Relaxed structures from a DFT study of an adlayer of BH on Mo(111)

They can include metastable forms and reference structures, such as a clean host or a free molecule. Learned potentials proposed many of the starting structures, and made any amorphous part.

A slab (B17H17Mo84), relaxed in rev-vdW-DF2 with the first 42 atoms held:
118
Lattice="11.7814 0 0 -5.8907 10.203 0 0 0 27.5" pbc="T T F"
Mo 9.257 0.486 6
Mo 1.683 1.943 6
Mo 5.891 3.401 6
Mo -1.683 4.859 6
Mo 2.525 6.316 6
Mo 6.732 7.774 6
Mo -0.841 9.231 6
Mo 6.732 0.972 6.909
Mo -0.841 2.429 6.909
Mo 3.366 3.887 6.909
Mo 7.574 5.344 6.909
Mo 0 6.802 6.909
Mo 4.208 8.26 6.909
Mo -3.366 9.717 6.909
Mo 0 0 7.818
Mo 4.208 1.458 7.818
Mo 8.415 2.915 7.818
Mo 0.842 4.373 7.818
Mo 5.049 5.83 7.818
Mo -2.525 7.288 7.818
Mo 1.683 8.745 7.818
Mo 9.257 0.486 8.727
Mo 1.683 1.943 8.727
Mo 5.891 3.401 8.727
Mo -1.683 4.859 8.727
Mo 2.525 6.316 8.727
Mo 6.732 7.774 8.727
Mo -0.841 9.231 8.727
Mo 6.732 0.972 9.636
Mo -0.841 2.429 9.636
Mo 3.366 3.887 9.636
Mo 7.574 5.344 9.636
Mo 0 6.802 9.636
Mo 4.208 8.26 9.636
Mo -3.366 9.717 9.636
Mo 0 0 10.545
Mo 4.208 1.458 10.545
Mo 8.415 2.915 10.545
Mo 0.842 4.373 10.545
Mo 5.049 5.83 10.545
Mo -2.525 7.288 10.545
Mo 1.683 8.745 10.545
Mo -1.683 4.855 11.414
Mo 9.246 0.468 11.472
Mo 1.7 1.932 11.482
Mo 5.892 3.399 11.491
Mo 2.529 6.308 11.472
Mo 6.724 7.787 11.5
Mo -0.831 9.242 11.472
Mo -0.842 2.401 12.318
Mo 7.563 5.366 12.332
Mo 6.719 0.945 12.418
Mo 3.368 3.869 12.419
Mo 0.008 6.797 12.355
Mo 4.206 8.251 12.368
Mo -3.353 9.741 12.407
Mo -0.008 0.014 13.33
Mo 4.265 1.496 13.326
Mo 8.412 2.902 13.258
Mo 0.844 4.326 13.257
Mo 5.044 5.826 13.295
Mo -2.516 7.319 13.263
Mo 1.657 8.698 13.312
Mo -1.716 4.839 14.053
Mo 9.222 0.466 14.219
Mo 5.914 3.416 14.236
Mo 2.516 6.258 14.248
Mo 1.661 1.922 14.313
Mo 6.774 7.819 14.288
Mo -0.873 9.209 14.321
Mo 7.608 5.359 14.885
Mo -0.934 2.443 14.97
Mo -0.089 6.636 14.995
Mo 4.176 8.235 14.97
Mo -3.301 9.837 15.01
Mo 6.833 0.973 15.114
Mo 3.375 3.915 15.12
Mo 0.824 4.272 15.94
Mo 5.147 5.874 16.001
Mo -2.506 7.089 16.02
Mo 1.576 8.55 15.971
Mo 4.305 1.566 16.076
Mo 8.458 3.086 16.051
Mo 5.637 10.141 16.091
B -1.437 4.824 16.324
B 9.573 1.226 16.419
B 3.134 6.837 16.424
B -4.343 8.585 16.402
B 3.38 9.797 16.43
B 2.225 2.495 16.487
B 1.564 6.302 16.498
B -0.635 8.239 16.492
B -0.283 9.869 16.465
B 6.63 4.227 16.569
B 0.542 2.125 16.661
B 7.109 6.875 16.667
B 5.85 7.983 16.668
B 6.297 2.496 16.761
B 5.01 3.739 16.881
H -3.575 9.373 17.033
B -0.89 3.406 17.151
H -1.903 5.691 17.178
H 4.814 0.204 17.335
H 2.875 1.759 17.334
H 8.945 1.793 17.391
H 7.679 4.255 17.378
H 1.318 5.427 17.415
H 3.863 6.332 17.372
H -1.454 7.894 17.427
H 2.603 9.411 17.387
H 0.44 1.155 17.495
H -3.757 6.529 17.488
H 5.336 8.818 17.526
B 5.151 2.463 18.095
H 6.442 2.278 18.151
H -1.08 3.099 18.296
H 4.829 3.727 18.255
H 4.661 1.875 19.01

A slab (B17H17Mo84), relaxed in rev-vdW-DF2 with the first 42 atoms held:
118
Lattice="11.7814 0 0 -5.8907 10.203 0 0 0 27.5" pbc="T T F"
Mo 9.257 0.486 6
Mo 1.683 1.943 6
Mo 5.891 3.401 6
Mo -1.683 4.859 6
Mo 2.525 6.316 6
Mo 6.732 7.774 6
Mo -0.841 9.231 6
Mo 6.732 0.972 6.909
Mo -0.841 2.429 6.909
Mo 3.366 3.887 6.909
Mo 7.574 5.344 6.909
Mo 0 6.802 6.909
Mo 4.208 8.26 6.909
Mo -3.366 9.717 6.909
Mo 0 0 7.818
Mo 4.208 1.458 7.818
Mo 8.415 2.915 7.818
Mo 0.842 4.373 7.818
Mo 5.049 5.83 7.818
Mo -2.525 7.288 7.818
Mo 1.683 8.745 7.818
Mo 9.257 0.486 8.727
Mo 1.683 1.943 8.727
Mo 5.891 3.401 8.727
Mo -1.683 4.859 8.727
Mo 2.525 6.316 8.727
Mo 6.732 7.774 8.727
Mo -0.841 9.231 8.727
Mo 6.732 0.972 9.636
Mo -0.841 2.429 9.636
Mo 3.366 3.887 9.636
Mo 7.574 5.344 9.636
Mo 0 6.802 9.636
Mo 4.208 8.26 9.636
Mo -3.366 9.717 9.636
Mo 0 0 10.545
Mo 4.208 1.458 10.545
Mo 8.415 2.915 10.545
Mo 0.842 4.373 10.545
Mo 5.049 5.83 10.545
Mo -2.525 7.288 10.545
Mo 1.683 8.745 10.545
Mo -0.843 9.241 11.416
Mo 9.268 0.48 11.473
Mo 1.669 1.955 11.49
Mo 5.897 3.414 11.505
Mo -1.686 4.84 11.475
Mo 2.536 6.303 11.481
Mo 6.73 7.771 11.485
Mo -0.009 6.776 12.31
Mo -3.38 9.716 12.348
Mo 6.749 0.971 12.367
Mo -0.843 2.412 12.377
Mo 3.376 3.912 12.389
Mo 7.574 5.343 12.431
Mo 4.217 8.251 12.369
Mo -2.508 7.3 13.246
Mo 1.684 8.711 13.24
Mo 4.201 1.493 13.269
Mo 8.418 2.875 13.324
Mo 0.839 4.375 13.336
Mo 5.071 5.855 13.347
Mo -5.881 10.193 13.328
Mo -0.852 9.228 14.057
Mo 1.736 1.97 14.225
Mo 9.246 0.445 14.253
Mo 5.925 3.39 14.276
Mo -1.733 4.796 14.252
Mo 2.506 6.318 14.289
Mo 6.745 7.766 14.322
Mo -0.072 6.795 14.941
Mo 6.63 0.854 14.99
Mo 3.441 3.943 15.04
Mo -3.299 9.727 14.956
Mo -0.79 2.369 15.065
Mo 7.681 5.409 15.065
Mo 4.177 8.251 15.053
Mo -2.387 7.436 15.94
Mo 1.561 8.683 15.905
Mo 0.136 0.039 16.002
Mo 0.693 4.347 16.018
Mo 5.038 5.732 16.02
Mo 4.215 1.407 16.055
Mo 8.35 2.671 16.083
B 8.359 0.411 16.427
B 2.187 2.715 16.403
B -1.385 5.538 16.407
B -0.68 9.321 16.357
B 9.916 0.98 16.46
B -1.542 3.897 16.498
B 6.503 4.114 16.477
B 3.053 6.899 16.528
B 5.86 7.976 16.538
B -4.33 8.439 16.511
B 2.061 1.031 16.702
B 6.191 2.451 16.667
B 1.346 6.552 16.687
H 2.439 3.913 16.866
B 0.705 2.081 17.025
B 4.897 3.537 16.986
H 6.795 5.225 17.063
B -0.148 7.851 17.118
H 4.873 0.029 17.232
H 3.569 5.937 17.252
H -2.046 6.127 17.327
B 4.332 7.94 17.279
H 10.561 0.42 17.401
H 9.414 3.549 17.438
H -3.516 8.055 17.425
H 2.119 9.831 17.381
H 3.005 0.748 17.525
H 7.175 2.085 17.484
H 1.175 5.604 17.529
H 5.597 7.266 17.616
H 4.489 3.723 18.113
H 0.327 2.256 18.16
H -0.307 7.497 18.256
H 4.041 8.254 18.4

A slab (B21H21Mo84), relaxed in rev-vdW-DF2 with the first 42 atoms held:
126
Lattice="11.7814 0 0 -5.8907 10.203 0 0 0 27.5" pbc="T T F"
Mo 9.257 0.486 6
Mo 1.683 1.943 6
Mo 5.891 3.401 6
Mo -1.683 4.859 6
Mo 2.525 6.316 6
Mo 6.732 7.774 6
Mo -0.841 9.231 6
Mo 6.732 0.972 6.909
Mo -0.841 2.429 6.909
Mo 3.366 3.887 6.909
Mo 7.574 5.344 6.909
Mo 0 6.802 6.909
Mo 4.208 8.26 6.909
Mo -3.366 9.717 6.909
Mo 0 0 7.818
Mo 4.208 1.458 7.818
Mo 8.415 2.915 7.818
Mo 0.842 4.373 7.818
Mo 5.049 5.83 7.818
Mo -2.525 7.288 7.818
Mo 1.683 8.745 7.818
Mo 9.257 0.486 8.727
Mo 1.683 1.943 8.727
Mo 5.891 3.401 8.727
Mo -1.683 4.859 8.727
Mo 2.525 6.316 8.727
Mo 6.732 7.774 8.727
Mo -0.841 9.231 8.727
Mo 6.732 0.972 9.636
Mo -0.841 2.429 9.636
Mo 3.366 3.887 9.636
Mo 7.574 5.344 9.636
Mo 0 6.802 9.636
Mo 4.208 8.26 9.636
Mo -3.366 9.717 9.636
Mo 0 0 10.545
Mo 4.208 1.458 10.545
Mo 8.415 2.915 10.545
Mo 0.842 4.373 10.545
Mo 5.049 5.83 10.545
Mo -2.525 7.288 10.545
Mo 1.683 8.745 10.545
Mo 2.524 6.313 11.439
Mo 9.243 0.481 11.472
Mo 1.687 1.93 11.484
Mo 5.898 3.39 11.49
Mo -1.68 4.865 11.467
Mo 6.727 7.783 11.481
Mo -0.833 9.231 11.506
Mo -0.86 2.411 12.347
Mo 6.744 0.957 12.396
Mo 3.383 3.883 12.363
Mo 7.577 5.355 12.364
Mo -0.013 6.816 12.407
Mo 4.193 8.259 12.353
Mo -3.345 9.724 12.382
Mo 0.835 4.338 13.244
Mo 4.21 1.465 13.32
Mo 8.44 2.947 13.288
Mo 5.06 5.809 13.268
Mo -2.533 7.3 13.296
Mo 1.682 8.728 13.319
Mo 5.862 10.188 13.284
Mo 1.716 1.94 14.15
Mo 2.516 6.276 14.115
Mo 5.873 3.39 14.2
Mo -1.696 4.891 14.169
Mo 6.714 7.802 14.153
Mo 9.248 0.449 14.292
Mo -0.845 9.237 14.334
Mo 6.794 1.069 14.964
Mo -0.8 2.456 14.991
Mo 0.048 6.663 15.036
Mo 4.177 8.139 15.006
Mo -3.453 9.753 15.042
Mo 3.349 3.918 15.077
Mo 7.529 5.382 15.05
Mo 8.449 3.073 15.95
Mo 0.858 4.28 15.943
Mo -0.022 0.038 16.03
Mo 5.152 5.792 16.027
Mo -2.631 7.407 15.979
Mo 1.649 8.662 16.055
Mo 4.186 1.461 16.153
B 2.584 6.281 16.254
B -2.272 5.262 16.439
B -0.11 9.932 16.409
B 9.694 1.176 16.457
B 3.623 9.714 16.48
B -0.571 8.239 16.556
B -1.277 3.974 16.71
B -1.743 9.438 16.677
B 4.922 3.53 16.818
B 1.848 1.019 16.862
B 0.643 2.246 16.872
B 6.357 2.455 16.919
B 2.378 2.707 16.863
B 6.571 4.189 16.878
B 6.967 6.9 16.851
B 5.523 7.998 16.925
B -4.551 8.591 16.881
H 0.941 10.065 17.155
H 0.367 7.724 17.291
H 9.042 1.8 17.358
H -2.257 6.145 17.383
H 2.909 9.182 17.426
H 2.656 6.208 17.466
H 3.965 0.104 17.606
B -0.068 3.548 17.921
H 6.555 1.935 17.997
B 3.796 2.745 18.022
H -1.352 3.473 18.014
B 6.346 5.612 17.983
H 5.023 7.996 18.03
B -4.76 9.997 18.015
H 2.152 0.583 18.138
H 0.09 2.26 18.123
H 2.596 3.262 18.1
H 4.393 3.885 18.069
H 7.058 4.531 18.122
H 7.339 6.425 18.112
H -4.075 8.903 18.143
H 0.397 4.136 18.861
H 5.605 5.723 18.922
H 4.005 2.145 19.041
H -5.447 10.153 18.984

A slab (B21H21Mo84), relaxed in rev-vdW-DF2 with the first 42 atoms held:
126
Lattice="11.7814 0 0 -5.8907 10.203 0 0 0 27.5" pbc="T T F"
Mo 9.257 0.486 6
Mo 1.683 1.943 6
Mo 5.891 3.401 6
Mo -1.683 4.859 6
Mo 2.525 6.316 6
Mo 6.732 7.774 6
Mo -0.841 9.231 6
Mo 6.732 0.972 6.909
Mo -0.841 2.429 6.909
Mo 3.366 3.887 6.909
Mo 7.574 5.344 6.909
Mo 0 6.802 6.909
Mo 4.208 8.26 6.909
Mo -3.366 9.717 6.909
Mo 0 0 7.818
Mo 4.208 1.458 7.818
Mo 8.415 2.915 7.818
Mo 0.842 4.373 7.818
Mo 5.049 5.83 7.818
Mo -2.525 7.288 7.818
Mo 1.683 8.745 7.818
Mo 9.257 0.486 8.727
Mo 1.683 1.943 8.727
Mo 5.891 3.401 8.727
Mo -1.683 4.859 8.727
Mo 2.525 6.316 8.727
Mo 6.732 7.774 8.727
Mo -0.841 9.231 8.727
Mo 6.732 0.972 9.636
Mo -0.841 2.429 9.636
Mo 3.366 3.887 9.636
Mo 7.574 5.344 9.636
Mo 0 6.802 9.636
Mo 4.208 8.26 9.636
Mo -3.366 9.717 9.636
Mo 0 0 10.545
Mo 4.208 1.458 10.545
Mo 8.415 2.915 10.545
Mo 0.842 4.373 10.545
Mo 5.049 5.83 10.545
Mo -2.525 7.288 10.545
Mo 1.683 8.745 10.545
Mo 9.25 0.476 11.475
Mo 1.68 1.941 11.487
Mo 5.909 3.391 11.487
Mo -1.686 4.858 11.472
Mo 2.529 6.304 11.457
Mo 6.727 7.786 11.489
Mo -0.843 9.237 11.466
Mo -0.011 6.799 12.346
Mo 6.752 0.948 12.426
Mo -0.859 2.407 12.355
Mo 3.381 3.891 12.356
Mo 7.58 5.359 12.36
Mo 4.189 8.263 12.381
Mo -3.366 9.716 12.377
Mo 4.225 1.481 13.278
Mo 8.425 2.906 13.3
Mo 0.833 4.369 13.274
Mo 5.076 5.809 13.263
Mo -2.534 7.308 13.291
Mo 1.658 8.684 13.285
Mo 5.866 10.185 13.327
Mo 2.528 6.312 14.144
Mo 1.718 1.956 14.153
Mo 5.904 3.392 14.187
Mo -1.679 4.867 14.165
Mo 6.721 7.795 14.219
Mo -0.865 9.247 14.179
Mo 9.202 0.448 14.285
Mo -0.783 2.45 14.996
Mo 3.365 3.939 15.024
Mo 7.605 5.358 15.018
Mo 4.166 8.178 15.021
Mo -3.367 9.809 15.002
Mo 6.735 0.912 15.087
Mo -0.081 6.747 15.055
Mo 8.464 3.068 15.929
Mo 11.729 0.051 15.996
Mo 4.191 1.545 16.033
Mo 0.928 4.368 15.978
Mo 5.125 5.802 16.028
Mo -2.573 7.418 16.044
Mo 1.539 8.594 16.035
B 9.705 1.203 16.441
B -2.254 5.242 16.438
B 2.859 6 16.432
B -0.926 9.646 16.444
B 3.502 9.771 16.451
B -4.464 8.516 16.603
B -1.245 3.95 16.689
B 6.969 6.829 16.744
B 0.732 2.214 16.842
B 2.414 2.728 16.823
B 4.947 3.537 16.803
B 6.587 4.192 16.848
B 1.971 0.993 16.923
B 6.367 2.456 16.85
B 1.324 6.461 16.901
B -0.517 8.097 16.904
B 5.68 8.071 16.921
H 4.63 0.246 17.376
H 9.062 1.823 17.35
H 3.75 6.019 17.354
H -2.232 6.113 17.399
H -3.39 8.611 17.362
H 2.734 9.366 17.397
H 6.582 1.874 17.896
B -0.034 3.515 17.909
H 2.172 0.487 18.006
B 3.819 2.742 17.976
H -1.319 3.434 17.982
B 6.383 5.625 17.962
H 7.396 6.419 18.016
B 0.787 7.688 18.043
H 5.189 8.146 18.027
H 0.135 2.217 18.061
H 2.642 3.288 18.062
H 4.448 3.864 18.055
H 7.079 4.523 18.079
H 0.886 6.369 18.159
H -0.541 7.683 18.169
H 0.367 4.025 18.922
H 4.032 2.111 18.972
H 5.734 5.755 18.962
H 1.224 8.185 19.041

A slab (B21H21Mo84), relaxed in rev-vdW-DF2 with the first 42 atoms held:
126
Lattice="11.7814 0 0 -5.8907 10.203 0 0 0 27.5" pbc="T T F"
Mo 9.257 0.486 6
Mo 1.683 1.943 6
Mo 5.891 3.401 6
Mo -1.683 4.859 6
Mo 2.525 6.316 6
Mo 6.732 7.774 6
Mo -0.841 9.231 6
Mo 6.732 0.972 6.909
Mo -0.841 2.429 6.909
Mo 3.366 3.887 6.909
Mo 7.574 5.344 6.909
Mo 0 6.802 6.909
Mo 4.208 8.26 6.909
Mo -3.366 9.717 6.909
Mo 0 0 7.818
Mo 4.208 1.458 7.818
Mo 8.415 2.915 7.818
Mo 0.842 4.373 7.818
Mo 5.049 5.83 7.818
Mo -2.525 7.288 7.818
Mo 1.683 8.745 7.818
Mo 9.257 0.486 8.727
Mo 1.683 1.943 8.727
Mo 5.891 3.401 8.727
Mo -1.683 4.859 8.727
Mo 2.525 6.316 8.727
Mo 6.732 7.774 8.727
Mo -0.841 9.231 8.727
Mo 6.732 0.972 9.636
Mo -0.841 2.429 9.636
Mo 3.366 3.887 9.636
Mo 7.574 5.344 9.636
Mo 0 6.802 9.636
Mo 4.208 8.26 9.636
Mo -3.366 9.717 9.636
Mo 0 0 10.545
Mo 4.208 1.458 10.545
Mo 8.415 2.915 10.545
Mo 0.842 4.373 10.545
Mo 5.049 5.83 10.545
Mo -2.525 7.288 10.545
Mo 1.683 8.745 10.545
Mo 9.243 0.482 11.479
Mo 1.686 1.948 11.481
Mo 5.897 3.394 11.488
Mo -1.691 4.858 11.468
Mo 2.531 6.305 11.454
Mo 6.725 7.789 11.481
Mo -0.839 9.245 11.483
Mo -0.86 2.409 12.341
Mo -0.006 6.801 12.346
Mo 6.74 0.958 12.42
Mo 3.391 3.893 12.373
Mo 7.578 5.346 12.361
Mo 4.183 8.262 12.362
Mo -3.361 9.735 12.366
Mo 11.755 0 13.299
Mo 4.217 1.476 13.316
Mo 8.408 2.905 13.308
Mo 0.835 4.369 13.275
Mo 5.061 5.817 13.278
Mo -2.537 7.319 13.278
Mo 1.662 8.69 13.286
Mo 1.689 1.974 14.139
Mo -1.681 4.883 14.143
Mo 5.91 3.397 14.222
Mo 2.546 6.288 14.152
Mo 6.709 7.8 14.157
Mo -0.835 9.243 14.222
Mo 9.226 0.45 14.278
Mo -0.803 2.468 14.994
Mo 7.602 5.425 15.021
Mo -0.065 6.753 15.022
Mo 4.205 8.197 15.012
Mo 6.767 0.85 15.124
Mo 3.335 3.926 15.099
Mo -3.422 9.783 15.056
Mo 4.107 1.565 15.936
Mo 8.487 3.11 15.901
Mo -0.008 0.053 16.04
Mo 0.904 4.395 15.998
Mo 5.126 5.815 16.046
Mo -2.605 7.461 15.959
Mo 1.651 8.552 16.012
B 9.687 1.221 16.446
B -2.23 5.288 16.418
B 6.237 2.543 16.515
B 2.843 6.066 16.47
B -1.496 9.597 16.477
B 3.538 9.781 16.478
B -1.265 3.975 16.709
B -0.536 8.242 16.738
B 0.645 2.286 16.832
B 6.606 4.218 16.814
B 6.995 6.917 16.834
B 1.93 1.102 16.857
B 4.914 3.573 16.944
B 1.293 6.486 16.917
B -4.506 8.622 16.888
B 2.351 2.791 17.01
B 5.574 8.021 16.957
H 6.644 1.485 17.094
H 9.043 1.854 17.348
H 4.444 0.257 17.412
H 3.745 6.044 17.374
H -2.241 6.156 17.366
H 2.782 9.322 17.409
B -0.076 3.553 17.943
H -1.371 3.486 17.987
B 6.394 5.608 17.968
H -0.636 7.765 18.013
B 0.672 7.785 17.959
B -4.675 10.051 17.996
H 2.261 0.606 18.103
H 0.068 2.262 18.074
H 2.583 3.174 18.131
H 4.546 3.673 18.086
H 7.11 4.515 18.058
H 0.747 6.449 18.12
H 7.408 6.421 18.052
H 5.082 8.084 18.06
H -4.005 8.941 18.129
H 0.53 0.009 18.968
H 0.306 4.063 18.958
H 5.748 5.717 18.969
H 1.067 8.286 18.976

A slab (B21H21Mo84), relaxed in rev-vdW-DF2 with the first 42 atoms held:
126
Lattice="11.7814 0 0 -5.8907 10.203 0 0 0 27.5" pbc="T T F"
Mo 9.257 0.486 6
Mo 1.683 1.943 6
Mo 5.891 3.401 6
Mo -1.683 4.859 6
Mo 2.525 6.316 6
Mo 6.732 7.774 6
Mo -0.841 9.231 6
Mo 6.732 0.972 6.909
Mo -0.841 2.429 6.909
Mo 3.366 3.887 6.909
Mo 7.574 5.344 6.909
Mo 0 6.802 6.909
Mo 4.208 8.26 6.909
Mo -3.366 9.717 6.909
Mo 0 0 7.818
Mo 4.208 1.458 7.818
Mo 8.415 2.915 7.818
Mo 0.842 4.373 7.818
Mo 5.049 5.83 7.818
Mo -2.525 7.288 7.818
Mo 1.683 8.745 7.818
Mo 9.257 0.486 8.727
Mo 1.683 1.943 8.727
Mo 5.891 3.401 8.727
Mo -1.683 4.859 8.727
Mo 2.525 6.316 8.727
Mo 6.732 7.774 8.727
Mo -0.841 9.231 8.727
Mo 6.732 0.972 9.636
Mo -0.841 2.429 9.636
Mo 3.366 3.887 9.636
Mo 7.574 5.344 9.636
Mo 0 6.802 9.636
Mo 4.208 8.26 9.636
Mo -3.366 9.717 9.636
Mo 0 0 10.545
Mo 4.208 1.458 10.545
Mo 8.415 2.915 10.545
Mo 0.842 4.373 10.545
Mo 5.049 5.83 10.545
Mo -2.525 7.288 10.545
Mo 1.683 8.745 10.545
Mo 9.257 0.476 11.472
Mo 1.688 1.954 11.474
Mo 5.901 3.41 11.492
Mo -1.688 4.847 11.473
Mo 2.531 6.314 11.495
Mo 6.727 7.776 11.502
Mo -0.846 9.225 11.457
Mo 6.739 0.964 12.355
Mo -0.84 2.401 12.356
Mo 3.383 3.91 12.377
Mo 7.573 5.345 12.368
Mo -0.004 6.779 12.364
Mo 4.217 8.264 12.421
Mo -3.361 9.705 12.352
Mo 4.227 1.497 13.241
Mo 0.03 0.005 13.291
Mo 8.426 2.873 13.311
Mo 0.845 4.372 13.283
Mo 5.045 5.837 13.331
Mo -2.513 7.296 13.291
Mo 1.655 8.704 13.263
Mo 1.732 1.97 14.147
Mo 5.904 3.411 14.245
Mo -1.696 4.804 14.181
Mo 2.522 6.324 14.232
Mo -0.862 9.203 14.153
Mo 9.245 0.456 14.254
Mo 6.753 7.778 14.283
Mo 6.69 0.906 14.936
Mo 7.62 5.329 14.896
Mo -0.798 2.398 15.021
Mo -0.067 6.716 15.048
Mo 4.185 8.325 15.039
Mo -3.297 9.814 14.962
Mo 3.333 3.91 15.067
Mo 0.148 0.043 15.942
Mo 4.225 1.54 16.027
Mo 0.773 4.289 16.04
Mo 5.02 5.858 16.047
Mo 1.535 8.619 16.029
Mo 8.386 2.821 16.11
Mo -2.556 7.292 16.111
B 8.365 0.444 16.398
B -0.921 9.661 16.419
B 9.919 1.008 16.458
B -1.565 5.29 16.456
B 7.012 6.843 16.548
B 3.073 6.989 16.53
B -4.319 8.572 16.529
B 6.253 2.438 16.569
B 6.55 4.185 16.586
B 1.438 6.451 16.849
B 0.812 2.123 16.876
B 2.461 2.662 16.887
B 4.964 3.59 16.865
B -1.285 3.718 16.908
B -0.498 8.14 16.875
B 5.854 8.091 16.859
B 2.078 0.921 16.968
B 2.72 5.306 16.954
H 7.616 4.243 17.321
H 7.921 6.432 17.345
H -3.278 8.555 17.346
H 4.673 0.265 17.363
H 10.588 0.468 17.384
H -1.931 6.06 17.424
H 4.035 6.935 17.378
H 2.135 9.891 17.373
H 7.146 2.084 17.472
B 3.903 2.649 18.015
B 0.045 3.327 18.022
B 0.799 7.7 18.011
H 5.38 8.324 17.95
H 2.272 0.439 18.063
H 0.258 2.051 18.137
H 2.962 5.042 18.103
H 0.954 6.423 18.14
H -0.517 7.677 18.134
H 2.706 3.116 18.167
H -1.274 3.24 18.159
H 4.545 3.773 18.153
H 4.164 1.982 18.974
H 0.476 3.861 19.008
H 1.248 8.222 18.993

A slab (B24H24Mo84), relaxed in rev-vdW-DF2 with the first 42 atoms held:
132
Lattice="11.7814 0 0 -5.8907 10.203 0 0 0 27.5" pbc="T T F"
Mo 9.257 0.486 6
Mo 1.683 1.943 6
Mo 5.891 3.401 6
Mo -1.683 4.859 6
Mo 2.525 6.316 6
Mo 6.732 7.774 6
Mo -0.841 9.231 6
Mo 6.732 0.972 6.909
Mo -0.841 2.429 6.909
Mo 3.366 3.887 6.909
Mo 7.574 5.344 6.909
Mo 0 6.802 6.909
Mo 4.208 8.26 6.909
Mo -3.366 9.717 6.909
Mo 0 0 7.818
Mo 4.208 1.458 7.818
Mo 8.415 2.915 7.818
Mo 0.842 4.373 7.818
Mo 5.049 5.83 7.818
Mo -2.525 7.288 7.818
Mo 1.683 8.745 7.818
Mo 9.257 0.486 8.727
Mo 1.683 1.943 8.727
Mo 5.891 3.401 8.727
Mo -1.683 4.859 8.727
Mo 2.525 6.316 8.727
Mo 6.732 7.774 8.727
Mo -0.841 9.231 8.727
Mo 6.732 0.972 9.636
Mo -0.841 2.429 9.636
Mo 3.366 3.887 9.636
Mo 7.574 5.344 9.636
Mo 0 6.802 9.636
Mo 4.208 8.26 9.636
Mo -3.366 9.717 9.636
Mo 0 0 10.545
Mo 4.208 1.458 10.545
Mo 8.415 2.915 10.545
Mo 0.842 4.373 10.545
Mo 5.049 5.83 10.545
Mo -2.525 7.288 10.545
Mo 1.683 8.745 10.545
Mo 9.251 0.482 11.471
Mo 1.677 1.936 11.484
Mo 5.9 3.39 11.475
Mo -1.676 4.868 11.482
Mo 2.52 6.313 11.467
Mo 6.728 7.773 11.481
Mo -0.838 9.229 11.489
Mo 6.758 0.959 12.378
Mo -0.86 2.418 12.365
Mo 3.364 3.893 12.353
Mo 7.584 5.351 12.365
Mo 0.01 6.811 12.358
Mo 4.183 8.251 12.363
Mo -3.362 9.713 12.371
Mo 4.204 1.449 13.268
Mo 8.442 2.949 13.28
Mo 0.836 4.38 13.274
Mo 5.056 5.803 13.251
Mo -2.532 7.295 13.287
Mo 1.678 8.737 13.309
Mo 5.879 10.18 13.283
Mo 1.68 1.925 14.141
Mo 5.895 3.389 14.155
Mo -1.684 4.902 14.21
Mo 6.725 7.77 14.178
Mo -0.864 9.261 14.229
Mo 9.247 0.468 14.299
Mo 2.527 6.283 14.281
Mo 6.743 1.064 14.963
Mo -0.805 2.47 15.003
Mo 3.401 3.824 14.997
Mo 7.548 5.368 15.011
Mo -0.031 6.828 14.991
Mo 4.211 8.185 14.961
Mo -3.424 9.707 15.066
Mo 0.002 0.051 16.026
Mo 4.167 1.479 16.032
Mo 8.456 3.044 15.964
Mo 0.896 4.311 16.006
Mo 5.113 5.755 16.03
Mo 1.58 8.739 16.046
Mo -2.588 7.323 16.109
B 3.648 9.73 16.436
B 9.73 1.181 16.462
B 2.887 5.473 16.465
B 1.628 6.526 16.46
B -0.216 9.97 16.467
B -2.489 5.111 16.582
B -0.58 8.272 16.715
B 0.694 2.221 16.841
B 4.954 3.452 16.814
B -1.263 3.977 16.796
B -1.82 9.499 16.82
B 1.914 0.963 16.86
B 6.387 2.427 16.916
B 2.408 2.662 16.854
B 6.564 4.17 16.867
B -0.784 5.686 16.903
B 6.864 6.885 16.866
B 5.455 8.005 16.94
B -4.602 8.563 16.883
H 0.861 10.074 17.212
H 9.074 1.787 17.373
H 3.731 5.769 17.38
H -2.89 5.979 17.445
H 1.791 7.416 17.399
H 2.86 9.307 17.367
H 6.592 1.911 17.992
B 3.828 2.638 17.996
B 0.012 3.453 17.981
B 6.277 5.582 17.996
H -0.603 6.009 18.047
B -4.768 9.983 18.014
H 2.178 0.534 18.147
H 0.138 2.167 18.105
H 2.643 3.174 18.11
H -1.274 3.438 18.084
H 4.444 3.761 18.083
H 7.03 4.521 18.109
H 7.218 6.445 18.143
H 4.973 8.045 18.051
B -1.698 8.277 18.09
H -0.428 8.108 18.162
H -4.154 8.856 18.162
H -1.936 9.532 18.255
H 0.48 3.983 18.948
H -2.246 7.654 18.95
H 4.037 1.992 18.986
H 5.586 5.645 18.974
H -5.464 10.167 18.973
